Relaxed structures: Pbcm CaNb2O4(010) on P63/mmc MoSe2(0001)

2 cells of CaNb2O4(010) on 6 of MoSe2(0001), with [001] along [1-100]; the film is strained by −1.7% and −1.7% in the plane and +0.6% along its normal. The learned potential PET-MAD placed the film on the substrate, for up to three pairs of terminations. DFT then relaxed up to 6 Å on each side of the interface, with the rest of the substrate held and the rest of the film rigid, and the same atoms of each slab alone.

The interface (16 Ca, 24 Mo, 32 Nb, 64 O and 48 Se atoms), relaxed in r2SCAN+rVV10:
184
Lattice="0 5.733 0 -9.9299 0 0 0 0 64" pbc="T T F"
Se -8.27 0.955 7.6
Se -4.96 0.955 7.6
Se -1.65 0.955 7.6
Se -9.925 3.822 7.6
Se -6.615 3.822 7.6
Se -3.305 3.822 7.6
Mo -9.927 1.91 9.254
Mo -6.617 1.91 9.254
Mo -3.307 1.91 9.254
Mo -8.272 4.777 9.254
Mo -4.962 4.777 9.254
Mo -1.652 4.777 9.254
Se -8.273 0.954 10.903
Se -4.963 0.954 10.903
Se -1.653 0.954 10.903
Se -9.928 3.821 10.903
Se -6.617 3.821 10.903
Se -3.308 3.821 10.903
Se -6.62 1.911 14.188
Se -3.31 1.911 14.188
Se 0 1.911 14.188
Se -8.275 4.777 14.188
Se -4.965 4.777 14.188
Se -1.655 4.777 14.188
Mo -8.275 0.956 15.847
Mo -4.965 0.956 15.847
Mo -1.655 0.956 15.847
Mo -6.62 3.822 15.847
Mo -3.31 3.822 15.847
Mo 0 3.822 15.847
Se -6.62 1.911 17.507
Se -3.31 1.911 17.507
Se 0 1.911 17.507
Se -8.275 4.777 17.507
Se -4.965 4.777 17.507
Se -1.655 4.777 17.507
Se -8.275 0.956 20.751
Se -4.965 0.956 20.751
Se -1.655 0.956 20.751
Se -6.62 3.822 20.751
Se -3.31 3.822 20.751
Se 0 3.822 20.751
Mo -6.62 1.911 22.41
Mo -3.31 1.911 22.41
Mo 0 1.911 22.41
Mo -8.275 4.777 22.41
Mo -4.965 4.777 22.41
Mo -1.655 4.777 22.41
Se -8.275 0.956 24.07
Se -4.965 0.956 24.07
Se -1.655 0.956 24.07
Se -6.62 3.822 24.07
Se -3.31 3.822 24.07
Se 0 3.822 24.07
Se -6.614 0.003 27.329
Se -1.648 2.825 27.34
Se -8.264 2.864 27.256
Se -4.962 2.861 27.268
Se -3.297 5.714 27.313
Se 0 5.718 27.315
Mo -9.845 1.911 28.969
Mo -3.371 1.897 28.971
Mo -6.622 1.986 28.957
Mo -8.288 4.718 28.956
Mo -4.936 4.726 28.96
Mo -1.651 4.753 28.973
Se -6.617 0.026 30.547
Se -1.647 2.798 30.583
Se -9.908 5.713 30.625
Se -3.314 5.707 30.635
Se -8.252 2.875 30.682
Se -4.973 2.867 30.668
Ca -6.522 4.293 33.077
Ca -1.559 4.419 33.056
O -2.369 2.944 34.55
O -7.334 0.034 34.555
O -2.374 0.059 34.562
O -9.843 1.486 34.623
O -4.881 1.49 34.625
O -7.339 2.915 34.568
O -9.852 4.357 34.551
O -4.886 4.352 34.556
Nb -8.192 1.482 35.838
Nb -3.227 1.494 35.834
Nb -8.187 4.351 35.83
Nb -3.22 4.358 35.828
Nb -5.685 0.06 35.864
Nb -0.72 0.064 35.867
Nb -5.684 2.912 35.872
Nb -0.72 2.916 35.859
O -9.824 4.353 37.134
O -4.856 4.356 37.136
O -7.365 0.039 37.193
O -2.401 0.047 37.192
O -9.825 1.489 37.161
O -4.857 1.487 37.164
O -7.368 2.93 37.196
O -2.399 2.937 37.189
Ca -6.443 1.488 38.783
Ca -1.478 1.488 38.783
Ca -8.352 4.356 38.861
Ca -3.387 4.356 38.861
O -7.428 0.079 40.464
O -2.463 0.079 40.464
O -9.916 1.488 40.526
O -4.951 1.488 40.526
O -7.429 2.897 40.463
O -2.464 2.897 40.463
O -9.922 4.354 40.489
O -4.957 4.354 40.489
Nb -9.095 0.054 41.809
Nb -4.13 0.054 41.809
Nb -6.595 1.488 41.845
Nb -1.63 1.488 41.845
Nb -9.095 2.921 41.808
Nb -4.13 2.921 41.808
Nb -6.595 4.355 41.771
Nb -1.63 4.355 41.771
O -9.922 1.488 43.127
O -4.957 1.488 43.127
O -9.918 4.355 43.09
O -4.954 4.355 43.09
O -7.427 0.03 43.152
O -2.462 0.03 43.152
O -7.428 2.945 43.152
O -2.463 2.945 43.152
Ca -8.35 1.488 44.756
Ca -3.385 1.488 44.756
Ca -6.441 4.353 44.834
Ca -1.476 4.353 44.834
O -7.364 0.078 46.438
O -2.399 0.078 46.438
O -7.364 2.897 46.439
O -2.399 2.897 46.439
O -9.841 1.487 46.501
O -4.876 1.487 46.501
O -9.836 4.354 46.464
O -4.871 4.354 46.464
Nb -8.198 4.354 47.743
Nb -3.233 4.354 47.743
Nb -5.698 0.054 47.782
Nb -0.733 0.054 47.782
Nb -8.198 1.487 47.82
Nb -3.233 1.487 47.82
Nb -5.697 2.921 47.782
Nb -0.732 2.921 47.782
O -7.366 0.031 49.125
O -2.401 0.031 49.125
O -9.837 1.488 49.1
O -4.872 1.488 49.1
O -7.365 2.946 49.126
O -2.4 2.946 49.126
O -9.839 4.354 49.063
O -4.874 4.354 49.063
Ca -6.443 1.488 50.73
Ca -1.478 1.488 50.73
Ca -8.352 4.356 50.808
Ca -3.387 4.356 50.808
O -7.413 0.061 52.407
O -2.448 0.061 52.407
O -9.911 1.486 52.444
O -4.946 1.486 52.444
O -7.413 2.915 52.405
O -2.448 2.915 52.405
O -4.976 4.353 52.434
O -0.011 4.353 52.434
Nb -9.096 0.044 53.733
Nb -4.131 0.044 53.733
Nb -9.096 2.925 53.731
Nb -4.131 2.925 53.731
Nb -6.595 1.485 53.764
Nb -1.63 1.485 53.764
Nb -6.583 4.352 53.762
Nb -1.618 4.352 53.762
O -9.896 4.351 54.993
O -4.931 4.351 54.993
O -7.433 0.042 55.059
O -2.468 0.042 55.059
O -9.928 1.486 55.073
O -4.963 1.486 55.073
O -7.433 2.928 55.057
O -2.468 2.928 55.057
Ca -8.254 1.486 56.451
Ca -3.289 1.486 56.451

The strained slab of Pbcm CaNb2O4(010) alone (16 Ca, 32 Nb and 64 O atoms), relaxed in r2SCAN+rVV10:
112
Lattice="0 5.733 0 -9.9299 0 0 0 0 38.4" pbc="T T F"
Ca -6.516 4.356 7.53
Ca -1.551 4.356 7.53
O -7.332 0.051 8.935
O -2.367 0.051 8.935
O -7.332 2.929 8.935
O -2.367 2.929 8.935
O -9.835 4.356 8.927
O -4.87 4.356 8.927
O -9.837 1.49 9.006
O -4.872 1.49 9.006
Nb -8.185 1.49 10.232
Nb -3.22 1.49 10.232
Nb -8.178 4.356 10.229
Nb -3.213 4.356 10.229
Nb -5.677 0.065 10.262
Nb -0.712 0.065 10.262
Nb -5.677 2.914 10.262
Nb -0.712 2.914 10.262
O -9.815 4.356 11.538
O -4.85 4.356 11.538
O -7.358 0.047 11.59
O -2.393 0.047 11.59
O -9.813 1.49 11.563
O -4.849 1.49 11.563
O -7.358 2.933 11.59
O -2.393 2.933 11.59
Ca -6.432 1.49 13.187
Ca -1.467 1.49 13.187
Ca -8.341 4.358 13.265
Ca -3.376 4.358 13.265
O -7.417 0.081 14.868
O -2.452 0.081 14.868
O -9.904 1.491 14.93
O -4.939 1.491 14.93
O -7.417 2.9 14.867
O -2.452 2.9 14.867
O -9.911 4.357 14.893
O -4.946 4.357 14.893
Nb -9.084 0.057 16.213
Nb -4.119 0.057 16.213
Nb -6.584 1.49 16.25
Nb -1.619 1.49 16.25
Nb -9.084 2.923 16.212
Nb -4.119 2.923 16.212
Nb -6.583 4.357 16.175
Nb -1.618 4.357 16.175
O -9.91 1.491 17.531
O -4.945 1.491 17.531
O -9.907 4.357 17.494
O -4.942 4.357 17.494
O -7.416 0.033 17.556
O -2.451 0.033 17.556
O -7.417 2.947 17.556
O -2.452 2.947 17.556
Ca -8.338 1.491 19.16
Ca -3.373 1.491 19.16
Ca -6.43 4.356 19.238
Ca -1.465 4.356 19.238
O -7.353 0.081 20.843
O -2.388 0.081 20.843
O -7.353 2.9 20.843
O -2.388 2.9 20.843
O -9.83 1.49 20.905
O -4.865 1.49 20.905
O -9.825 4.357 20.868
O -4.86 4.357 20.868
Nb -8.187 4.356 22.148
Nb -3.222 4.356 22.148
Nb -5.687 0.057 22.186
Nb -0.722 0.057 22.186
Nb -8.186 1.49 22.224
Nb -3.221 1.49 22.224
Nb -5.686 2.924 22.186
Nb -0.721 2.924 22.186
O -7.354 0.034 23.529
O -2.389 0.034 23.529
O -9.826 1.49 23.504
O -4.861 1.49 23.504
O -7.354 2.948 23.53
O -2.389 2.948 23.53
O -9.828 4.356 23.467
O -4.863 4.356 23.467
Ca -6.432 1.49 25.134
Ca -1.467 1.49 25.134
Ca -8.341 4.358 25.212
Ca -3.376 4.358 25.212
O -7.402 0.064 26.811
O -2.437 0.064 26.811
O -9.9 1.488 26.848
O -4.935 1.488 26.848
O -7.401 2.917 26.81
O -2.436 2.917 26.81
O -4.964 4.355 26.837
O 0.001 4.355 26.837
Nb -9.084 0.046 28.137
Nb -4.119 0.046 28.137
Nb -9.084 2.928 28.136
Nb -4.119 2.928 28.136
Nb -6.583 1.488 28.168
Nb -1.619 1.488 28.168
Nb -6.572 4.354 28.166
Nb -1.607 4.354 28.166
O -9.885 4.353 29.397
O -4.92 4.353 29.397
O -7.422 0.044 29.463
O -2.457 0.044 29.463
O -9.916 1.488 29.477
O -4.951 1.488 29.477
O -7.421 2.931 29.461
O -2.456 2.931 29.461
Ca -8.242 1.489 30.855
Ca -3.277 1.489 30.855

The interface (16 Ca, 24 Mo, 32 Nb, 64 O and 48 Se atoms), relaxed in r2SCAN+rVV10:
184
Lattice="0 5.733 0 -9.9299 0 0 0 0 64" pbc="T T F"
Se -8.27 0.955 7.512
Se -4.96 0.955 7.512
Se -1.65 0.955 7.512
Se -9.925 3.822 7.512
Se -6.615 3.822 7.512
Se -3.305 3.822 7.512
Mo -9.927 1.91 9.167
Mo -6.617 1.91 9.167
Mo -3.307 1.91 9.167
Mo -8.272 4.777 9.167
Mo -4.962 4.777 9.167
Mo -1.652 4.777 9.167
Se -8.273 0.954 10.816
Se -4.963 0.954 10.816
Se -1.653 0.954 10.816
Se -9.928 3.821 10.816
Se -6.617 3.821 10.816
Se -3.308 3.821 10.816
Se -6.62 1.911 14.101
Se -3.31 1.911 14.101
Se 0 1.911 14.101
Se -8.275 4.777 14.101
Se -4.965 4.777 14.101
Se -1.655 4.777 14.101
Mo -8.275 0.956 15.76
Mo -4.965 0.956 15.76
Mo -1.655 0.956 15.76
Mo -6.62 3.822 15.76
Mo -3.31 3.822 15.76
Mo 0 3.822 15.76
Se -6.62 1.911 17.419
Se -3.31 1.911 17.419
Se 0 1.911 17.419
Se -8.275 4.777 17.419
Se -4.965 4.777 17.419
Se -1.655 4.777 17.419
Se -8.275 0.956 20.664
Se -4.965 0.956 20.664
Se -1.655 0.956 20.664
Se -6.62 3.822 20.664
Se -3.31 3.822 20.664
Se 0 3.822 20.664
Mo -6.62 1.911 22.323
Mo -3.31 1.911 22.323
Mo 0 1.911 22.323
Mo -8.275 4.777 22.323
Mo -4.965 4.777 22.323
Mo -1.655 4.777 22.323
Se -8.275 0.956 23.982
Se -4.965 0.956 23.982
Se -1.655 0.956 23.982
Se -6.62 3.822 23.982
Se -3.31 3.822 23.982
Se 0 3.822 23.982
Se -4.975 4.809 27.144
Se -1.676 4.811 27.126
Se -6.641 1.926 27.188
Se -3.324 1.95 27.205
Se -0.008 1.932 27.191
Se -8.291 4.768 27.217
Mo -5.003 0.94 28.838
Mo -1.65 0.926 28.834
Mo -6.565 3.841 28.849
Mo -3.314 3.936 28.835
Mo -0.099 3.861 28.847
Mo -8.286 0.965 28.851
Se -3.319 1.974 30.424
Se -6.625 1.919 30.513
Se -0.03 1.927 30.5
Se -8.292 4.743 30.461
Se -4.966 4.814 30.546
Se -1.687 4.824 30.565
Ca -3.43 0.492 32.94
Ca -8.39 0.659 32.919
O -5.03 0.575 34.503
O -0.065 0.58 34.497
O -2.611 1.941 34.495
O -7.565 1.966 34.5
O -5.07 3.445 34.507
O -0.107 3.443 34.505
O -7.574 4.947 34.489
O -2.6 4.92 34.508
Nb -3.416 3.437 35.727
Nb -8.381 3.45 35.722
Nb -5.884 2.025 35.758
Nb -0.921 2.022 35.753
Nb -5.887 4.866 35.754
Nb -0.917 4.863 35.757
Nb -8.391 0.581 35.86
Nb -3.427 0.573 35.867
O -5.048 3.444 37.041
O -0.08 3.443 37.038
O -5.098 0.577 37.086
O -0.131 0.578 37.083
O -7.548 2.049 37.129
O -2.583 2.042 37.131
O -7.55 4.846 37.128
O -2.582 4.838 37.133
Ca -6.64 0.577 38.71
Ca -1.675 0.577 38.71
Ca -8.549 3.445 38.788
Ca -3.583 3.445 38.788
O -7.625 1.986 40.39
O -2.66 1.986 40.39
O -5.154 3.443 40.415
O -0.189 3.443 40.415
O -7.625 4.901 40.39
O -2.66 4.901 40.39
O -5.147 0.577 40.452
O -0.182 0.577 40.452
Nb -9.292 2.01 41.735
Nb -4.327 2.01 41.735
Nb -6.791 3.444 41.698
Nb -1.826 3.444 41.698
Nb -9.291 4.877 41.735
Nb -4.327 4.877 41.735
Nb -6.792 0.577 41.772
Nb -1.827 0.577 41.772
O -5.15 3.444 43.016
O -0.185 3.444 43.016
O -5.153 0.577 43.054
O -0.188 0.577 43.054
O -7.625 2.034 43.078
O -2.66 2.034 43.078
O -7.624 4.853 43.079
O -2.659 4.853 43.079
Ca -8.546 0.577 44.682
Ca -3.581 0.577 44.682
Ca -6.638 3.442 44.76
Ca -1.673 3.442 44.76
O -5.073 0.577 46.428
O -0.108 0.577 46.428
O -7.561 1.986 46.366
O -2.596 1.986 46.366
O -5.068 3.444 46.391
O -0.103 3.444 46.391
O -7.561 4.9 46.365
O -2.596 4.9 46.365
Nb -8.394 0.576 47.746
Nb -3.429 0.576 47.746
Nb -5.894 2.01 47.709
Nb -0.929 2.01 47.709
Nb -8.395 3.443 47.67
Nb -3.43 3.443 47.67
Nb -5.894 4.877 47.709
Nb -0.93 4.877 47.709
O -5.069 0.577 49.027
O -0.104 0.577 49.027
O -5.071 3.443 48.99
O -0.106 3.443 48.99
O -7.562 2.035 49.052
O -2.597 2.035 49.052
O -7.562 4.853 49.052
O -2.597 4.853 49.052
Ca -6.64 0.577 50.657
Ca -1.675 0.577 50.657
Ca -8.549 3.445 50.735
Ca -3.583 3.445 50.735
O -7.64 1.972 52.322
O -2.675 1.972 52.322
O -7.639 4.916 52.322
O -2.674 4.916 52.322
O -5.163 0.577 52.415
O -0.198 0.577 52.415
O -5.125 3.442 52.36
O -0.16 3.442 52.36
Nb -6.794 3.441 53.584
Nb -1.829 3.441 53.584
Nb -6.797 0.575 53.728
Nb -1.832 0.575 53.728
Nb -9.297 1.996 53.7
Nb -4.332 1.996 53.7
Nb -9.297 4.885 53.699
Nb -4.332 4.885 53.699
O -5.16 0.574 54.967
O -0.195 0.574 54.967
O -7.61 2.058 54.958
O -2.645 2.058 54.958
O -5.186 3.442 54.967
O -0.221 3.442 54.967
O -7.609 4.825 54.955
O -2.644 4.825 54.955
Ca -6.818 3.45 56.522
Ca -1.853 3.45 56.522

The strained slab of Pbcm CaNb2O4(010) alone (16 Ca, 32 Nb and 64 O atoms), relaxed in r2SCAN+rVV10:
112
Lattice="0 5.733 0 -9.9299 0 0 0 0 38.4" pbc="T T F"
Ca -8.38 0.582 7.481
Ca -3.415 0.582 7.48
O -5.026 0.582 8.975
O -0.061 0.582 8.976
O -7.57 1.96 8.976
O -2.603 1.959 8.978
O -5.066 3.449 8.987
O -0.102 3.448 8.989
O -7.57 4.938 8.976
O -2.603 4.938 8.978
Nb -8.383 3.448 10.221
Nb -3.418 3.448 10.221
Nb -5.884 2.027 10.25
Nb -0.919 2.027 10.252
Nb -5.884 4.87 10.25
Nb -0.919 4.87 10.252
Nb -8.387 0.582 10.362
Nb -3.422 0.582 10.363
O -5.046 3.449 11.537
O -0.08 3.449 11.539
O -5.094 0.582 11.584
O -0.129 0.582 11.586
O -7.545 2.051 11.627
O -2.582 2.051 11.628
O -7.545 4.846 11.627
O -2.582 4.846 11.628
Ca -6.637 0.581 13.212
Ca -1.672 0.581 13.212
Ca -8.545 3.449 13.289
Ca -3.58 3.449 13.289
O -7.622 1.991 14.892
O -2.657 1.991 14.892
O -5.151 3.448 14.917
O -0.186 3.448 14.917
O -7.622 4.906 14.892
O -2.657 4.906 14.892
O -5.144 0.582 14.954
O -0.179 0.582 14.954
Nb -9.289 2.014 16.237
Nb -4.324 2.014 16.237
Nb -6.788 3.449 16.2
Nb -1.823 3.449 16.2
Nb -9.288 4.881 16.237
Nb -4.323 4.881 16.237
Nb -6.788 0.582 16.274
Nb -1.823 0.582 16.274
O -5.147 3.449 17.518
O -0.182 3.449 17.518
O -5.15 0.582 17.556
O -0.185 0.582 17.556
O -7.621 2.038 17.58
O -2.656 2.038 17.58
O -7.621 4.857 17.581
O -2.656 4.857 17.581
Ca -8.543 0.582 19.184
Ca -3.578 0.582 19.184
Ca -6.635 3.447 19.262
Ca -1.67 3.447 19.262
O -5.07 0.581 20.93
O -0.105 0.581 20.93
O -7.558 1.991 20.868
O -2.593 1.991 20.868
O -5.065 3.448 20.893
O -0.1 3.448 20.893
O -7.558 4.905 20.867
O -2.593 4.905 20.867
Nb -8.391 0.581 22.248
Nb -3.426 0.581 22.248
Nb -5.891 2.015 22.211
Nb -0.926 2.015 22.211
Nb -8.392 3.447 22.172
Nb -3.427 3.447 22.172
Nb -5.891 4.881 22.21
Nb -0.926 4.881 22.21
O -5.065 0.581 23.529
O -0.1 0.581 23.529
O -5.068 3.447 23.491
O -0.103 3.447 23.491
O -7.558 2.039 23.554
O -2.593 2.039 23.554
O -7.559 4.858 23.554
O -2.594 4.858 23.554
Ca -6.637 0.581 25.159
Ca -1.672 0.581 25.159
Ca -8.545 3.449 25.236
Ca -3.58 3.449 25.236
O -7.637 1.977 26.823
O -2.672 1.977 26.823
O -7.636 4.921 26.823
O -2.671 4.921 26.823
O -5.16 0.581 26.917
O -0.195 0.581 26.917
O -5.122 3.446 26.862
O -0.157 3.446 26.862
Nb -6.79 3.446 28.086
Nb -1.826 3.446 28.086
Nb -6.794 0.58 28.23
Nb -1.829 0.58 28.23
Nb -9.294 2.001 28.202
Nb -4.329 2.001 28.202
Nb -9.294 4.89 28.201
Nb -4.329 4.89 28.201
O -5.157 0.578 29.468
O -0.192 0.578 29.468
O -7.606 2.063 29.46
O -2.642 2.063 29.46
O -5.183 3.446 29.469
O -0.218 3.446 29.469
O -7.606 4.83 29.456
O -2.641 4.83 29.456
Ca -6.815 3.455 31.024
Ca -1.85 3.455 31.024
